Relaxed surfaces of RbInO2 (R-3m)

Miller indices refer to the conventional cell with roughly a = 3.3 Å, c = 19.1 Å. A slab's termination, or an adsorbate's site, needn't be the most stable one. Unless it was free, the lattice is the bulk crystal's, which may come from another functional.

A (10-14) slab (3 In, 6 O and 3 Rb atoms), relaxed in r2SCAN:
12
Lattice="3.3456 0 0 0 7.4755 0 0 0 21.3569" pbc="T T F"
Rb 1.673 2.858 7.828
O 0 5.284 8.018
O 0 0.603 8.434
In 1.673 6.601 8.386
O 1.673 6.763 10.566
In 0 0.743 10.678
Rb 0 4.481 10.678
O 1.673 2.198 10.791
O 0 0.883 12.922
In 1.673 2.36 12.971
O 0 3.677 13.339
Rb 1.673 6.104 13.529

A (10-14) slab with CO added as an adsorbate (1 C, 6 In, 13 O and 6 Rb atoms), relaxed in r2SCAN with the first 14 atoms held:
26
Lattice="6.6912 0 0 0 7.4755 0 0 0 21.3569" pbc="T T F"
Rb 1.673 2.858 6.578
Rb 5.018 2.858 6.578
O 0 5.284 6.768
O 3.346 5.284 6.768
In 1.673 6.601 7.136
In 5.018 6.601 7.136
O 0 0.603 7.184
O 3.346 0.603 7.184
O 1.673 6.763 9.316
O 5.018 6.763 9.316
In 0 0.743 9.428
In 3.346 0.743 9.428
Rb 0 4.481 9.428
Rb 3.346 4.481 9.428
O 5.02 2.197 9.504
O 1.686 2.183 9.668
O 3.372 0.772 11.699
O 6.633 0.961 11.664
In 4.976 2.259 11.67
In 1.839 2.24 11.889
O 3.492 3.644 12.023
Rb 1.583 6.253 12.146
O 6.344 3.986 12.23
C 0.593 3.645 13.103
Rb 4.812 6.067 13.1
O 0.784 4.341 14.101

A (10-14) slab with CO added as an adsorbate (1 C, 6 In, 13 O and 6 Rb atoms), relaxed in r2SCAN with the first 14 atoms held:
26
Lattice="6.6912 0 0 0 7.4755 0 0 0 21.3569" pbc="T T F"
Rb 1.673 2.858 6.578
Rb 5.018 2.858 6.578
O 0 5.284 6.768
O 3.346 5.284 6.768
In 1.673 6.601 7.136
In 5.018 6.601 7.136
O 0 0.603 7.184
O 3.346 0.603 7.184
O 1.673 6.763 9.316
O 5.018 6.763 9.316
In 0 0.743 9.428
In 3.346 0.743 9.428
Rb 0 4.481 9.428
Rb 3.346 4.481 9.428
O 1.638 2.193 9.525
O 5.071 2.146 9.711
O 3.248 0.907 11.612
In 1.746 2.392 11.694
O 0.338 0.48 11.874
In 4.913 2.384 11.941
O 0.088 3.598 12.043
Rb 4.802 5.978 12.143
O 3.332 3.734 12.154
C 6.204 0.837 12.867
Rb 1.554 5.696 13.26
O 6.251 0.222 13.938

A (10-14) slab with CO added as an adsorbate (1 C, 6 In, 13 O and 6 Rb atoms), relaxed in r2SCAN with the first 14 atoms held:
26
Lattice="6.6912 0 0 0 7.4755 0 0 0 21.3569" pbc="T T F"
Rb 1.673 2.858 6.578
Rb 5.018 2.858 6.578
O 0 5.284 6.768
O 3.346 5.284 6.768
In 1.673 6.601 7.136
In 5.018 6.601 7.136
O 0 0.603 7.184
O 3.346 0.603 7.184
O 1.673 6.763 9.316
O 5.018 6.763 9.316
In 0 0.743 9.428
In 3.346 0.743 9.428
Rb 0 4.481 9.428
Rb 3.346 4.481 9.428
O 5.024 2.198 9.53
O 1.681 2.189 9.614
O 3.354 0.793 11.674
O 6.654 0.97 11.674
In 4.967 2.251 11.695
In 1.785 2.284 11.822
O 3.465 3.644 12.021
O 0.005 3.857 12.126
Rb 1.643 6.246 12.32
Rb 4.93 6.049 12.783
C 0.161 3.8 13.482
O 1.016 2.956 13.842

A (10-14) slab with CO added as an adsorbate (1 C, 6 In, 13 O and 6 Rb atoms), relaxed in r2SCAN with the first 14 atoms held:
26
Lattice="6.6912 0 0 0 7.4755 0 0 0 21.3569" pbc="T T F"
Rb 1.673 2.858 6.578
Rb 5.018 2.858 6.578
O 0 5.284 6.768
O 3.346 5.284 6.768
In 1.673 6.601 7.136
In 5.018 6.601 7.136
O 0 0.603 7.184
O 3.346 0.603 7.184
O 1.673 6.763 9.316
O 5.018 6.763 9.316
In 0 0.743 9.428
In 3.346 0.743 9.428
Rb 0 4.481 9.428
Rb 3.346 4.481 9.428
O 1.673 2.201 9.541
O 5.018 2.2 9.539
O -0.001 0.888 11.664
O 3.345 0.874 11.666
In 1.68 2.347 11.718
In 5.011 2.347 11.716
O 0 3.662 12.105
O 3.346 3.664 12.094
Rb 1.668 6.11 12.335
Rb 5.019 6.12 12.317
C 6.656 4.262 14.544
O 6.636 3.265 15.084

A (10-14) slab with CO added as an adsorbate (1 C, 6 In, 13 O and 6 Rb atoms), relaxed in r2SCAN with the first 14 atoms held:
26
Lattice="6.6912 0 0 0 7.4755 0 0 0 21.3569" pbc="T T F"
Rb 1.673 2.858 6.578
Rb 5.018 2.858 6.578
O 0 5.284 6.768
O 3.346 5.284 6.768
In 1.673 6.601 7.136
In 5.018 6.601 7.136
O 0 0.603 7.184
O 3.346 0.603 7.184
O 1.673 6.763 9.316
O 5.018 6.763 9.316
In 0 0.743 9.428
In 3.346 0.743 9.428
Rb 0 4.481 9.428
Rb 3.346 4.481 9.428
O 1.673 2.198 9.542
O 5.019 2.202 9.539
O 3.349 0.885 11.667
O 6.687 0.884 11.667
In 1.673 2.344 11.725
In 5.018 2.359 11.718
O 0 3.678 12.097
O 3.346 3.678 12.095
Rb 1.674 6.134 12.287
Rb 5.019 6.105 12.309
C 1.659 3.167 14.379
O 1.656 4.155 14.936

A (10-14) slab (6 In, 12 O and 6 Rb atoms), relaxed in r2SCAN with the first 14 atoms held:
24
Lattice="6.6912 0 0 0 7.4755 0 0 0 21.3569" pbc="T T F"
Rb 1.673 2.858 6.578
Rb 5.018 2.858 6.578
O 0 5.284 6.768
O 3.346 5.284 6.768
In 1.673 6.601 7.136
In 5.018 6.601 7.136
O 0 0.603 7.184
O 3.346 0.603 7.184
O 1.673 6.763 9.316
O 5.018 6.763 9.316
In 0 0.743 9.428
In 3.346 0.743 9.428
Rb 0 4.481 9.428
Rb 3.346 4.481 9.428
O 1.672 2.199 9.539
O 5.018 2.199 9.539
O 0 0.883 11.67
O 3.343 0.883 11.67
In 1.671 2.361 11.719
In 5.017 2.361 11.719
O 3.342 3.676 12.089
O 6.688 3.677 12.088
Rb 1.676 6.105 12.281
Rb 5.02 6.101 12.286
